Relaxed crystal structures

Cu2ZnGeS4 (Pc), relaxed in r2SCAN+rVV10:
{"group": "Pn", "cell": {"a": 7.428, "b": 6.419, "c": 6.147, "beta": 89.99}, "sites": [["Cu", "2a", 0.25, 0.3311, 0], ["Zn", "2a", 0.7478, 0.3274, -0.0046], ["Cu", "2a", 0.0005, 0.8412, -0.0037], ["Ge", "2a", 0.4998, 0.8291, -0.0072], ["S", "2a", 0.2488, 0.3303, 0.3685], ["S", "2a", 0.751, 0.3339, 0.3748], ["S", "2a", 0.9948, 0.8438, 0.366], ["S", "2a", 0.5042, 0.8287, 0.3581]]}

ZnAl2SiP4 (Pc), relaxed in r2SCAN+rVV10:
{"group": "Pn", "cell": {"a": 7.595, "b": 6.594, "c": 6.271, "beta": 89.97}, "sites": [["Al", "2a", 0.25, 0.3281, 0], ["Zn", "2a", 0.7472, 0.3313, 0.0028], ["Al", "2a", -0.0011, 0.842, -0.001], ["Si", "2a", 0.4985, 0.8324, -0.0004], ["P", "2a", 0.2406, 0.3291, 0.3785], ["P", "2a", 0.7569, 0.3318, 0.3797], ["P", "2a", -0.0005, 0.8477, 0.3777], ["P", "2a", 0.4977, 0.8265, 0.3598]]}

Cu2ZnTiS4 (I-4), relaxed in r2SCAN+rVV10:
{"group": "I-4", "cell": {"a": 5.303, "c": 10.593}, "sites": [["Cu", "2a", 0, 0, 0], ["Cu", "2c", 0, 0.5, 0.25], ["Zn", "2d", 0, 0.5, 0.75], ["Ti", "2b", 0, 0, 0.5], ["S", "8g", 0.247, 0.2532, 0.3758]]}

Cu2ZnTiS4 (P-42m), relaxed in r2SCAN+rVV10:
{"group": "P-42m", "cell": {"a": 5.449, "c": 5.038}, "sites": [["Ti", "1a", 0, 0, 0], ["Cu", "2e", 0.5, 0, 0], ["Zn", "1b", 0.5, 0.5, 0.5], ["S", "4n", 0.2459, 0.2459, 0.2497]]}

ZnAl2SiP4 (Pmn21), relaxed in r2SCAN+rVV10:
{"group": "Pmn2_1", "cell": {"a": 7.64, "b": 6.559, "c": 6.272}, "sites": [["Al", "4b", 0.2516, 0.3305, 0], ["Zn", "2a", 0, 0.8405, 0.0007], ["Si", "2a", 0, 0.1718, 0.499], ["P", "4b", 0.2422, 0.3285, 0.3784], ["P", "2a", 0, 0.8492, 0.3786], ["P", "2a", 0, 0.1748, 0.8592]]}

ZnAl2GeP4 (Pmn21), relaxed in r2SCAN+rVV10:
{"group": "Pmn2_1", "cell": {"a": 7.696, "b": 6.616, "c": 6.321}, "sites": [["Al", "4b", 0.2512, 0.332, 0], ["Zn", "2a", 0, 0.8384, 0.0011], ["Ge", "2a", 0, 0.1704, 0.5], ["P", "4b", 0.2478, 0.3313, 0.3755], ["P", "2a", 0, 0.8401, 0.3758], ["P", "2a", 0, 0.1727, 0.8694]]}

ZnAl2SiP4 (Pmc21), relaxed in r2SCAN+rVV10:
{"group": "Pmc2_1", "cell": {"a": 7.656, "b": 6.564, "c": 12.498}, "sites": [["Zn", "2a", 0, 0.6664, 0], ["Si", "2b", 0.5, 0.6597, -0.0004], ["Al", "4c", 0.2504, 0.1595, 0.0004], ["Si", "2a", 0, -0.0025, 0.2505], ["Zn", "2b", 0.5, -0.0036, 0.2506], ["Al", "4c", 0.2491, 0.4978, 0.2502], ["P", "2a", 0, 0.6758, 0.1902], ["P", "2b", 0.5, 0.6582, 0.1811], ["P", "4c", 0.2403, 0.1574, 0.1898], ["P", "2a", 0, -0.0003, 0.4303], ["P", "2b", 0.5, 0.0157, 0.4398], ["P", "4c", 0.2585, 0.4999, 0.4392]]}

ZnAl2SiP4 (I-42m), relaxed in r2SCAN+rVV10:
{"group": "I-42m", "cell": {"a": 5.42, "c": 10.687}, "sites": [["Al", "4d", 0, 0.5, 0.25], ["Zn", "2a", 0, 0, 0], ["Si", "2b", 0, 0, 0.5], ["P", "8i", 0.2404, 0.2404, 0.3783]]}

ZnGa2SiP4 (Pmc21), relaxed in r2SCAN+rVV10:
{"group": "Pmc2_1", "cell": {"a": 7.625, "b": 6.541, "c": 12.46}, "sites": [["Zn", "2a", 0, 0.6663, 0], ["Si", "2b", 0.5, 0.659, -0.0006], ["Ga", "4c", 0.2503, 0.1598, 0.0001], ["Si", "2a", 0, -0.0024, 0.2502], ["Zn", "2b", 0.5, -0.0037, 0.2502], ["Ga", "4c", 0.249, 0.4977, 0.2506], ["P", "2a", 0, 0.6749, 0.1894], ["P", "2b", 0.5, 0.6587, 0.1816], ["P", "4c", 0.2416, 0.1578, 0.1896], ["P", "2a", 0, 0.0008, 0.4304], ["P", "2b", 0.5, 0.0155, 0.4389], ["P", "4c", 0.257, 0.4998, 0.4392]]}

Cu2ZnSiS4 (Pc), relaxed in r2SCAN+rVV10:
{"group": "Pn", "cell": {"a": 7.34, "b": 6.342, "c": 6.094, "beta": 90.03}, "sites": [["Cu", "2a", 0.25, 0.3289, 0], ["Zn", "2a", 0.7459, 0.3254, -0.0054], ["Cu", "2a", -0.0006, 0.8454, -0.0055], ["Si", "2a", 0.4982, 0.8268, -0.0099], ["S", "2a", 0.2397, 0.3265, 0.3713], ["S", "2a", 0.7572, 0.3303, 0.3766], ["S", "2a", 0.9937, 0.857, 0.3676], ["S", "2a", 0.5027, 0.8252, 0.3416]]}

ZnAl2SiP4 (P2221), relaxed in r2SCAN+rVV10:
{"group": "P222_1", "cell": {"a": 5.443, "b": 10.695, "c": 5.387}, "sites": [["Zn", "2c", 0, 0.1215, 0.25], ["Si", "2d", 0.5, 0.8793, 0.25], ["Al", "2c", 0, 0.6291, 0.25], ["Al", "2d", 0.5, 0.371, 0.25], ["P", "2a", 0.2619, 0, 0], ["P", "2b", 0.2454, 0.5, 0], ["P", "4e", 0.7447, 0.2421, 0.9902]]}

ZnAl2GeP4 (P2221), relaxed in r2SCAN+rVV10:
{"group": "P222_1", "cell": {"a": 5.467, "b": 10.806, "c": 5.438}, "sites": [["Zn", "2c", 0, 0.124, 0.25], ["Ge", "2d", 0.5, 0.8773, 0.25], ["Al", "2c", 0, 0.6269, 0.25], ["Al", "2d", 0.5, 0.3734, 0.25], ["P", "2a", 0.2498, 0, 0], ["P", "2b", 0.2462, 0.5, 0], ["P", "4e", 0.7499, 0.2471, 0.9969]]}

ZnAl2SiP4 (P-42m), relaxed in r2SCAN+rVV10:
{"group": "P-42m", "cell": {"a": 5.409, "c": 5.358}, "sites": [["Zn", "1a", 0, 0, 0], ["Si", "1d", 0.5, 0.5, 0], ["Al", "2f", 0.5, 0, 0.5], ["P", "4n", 0.2551, 0.2551, 0.2418]]}
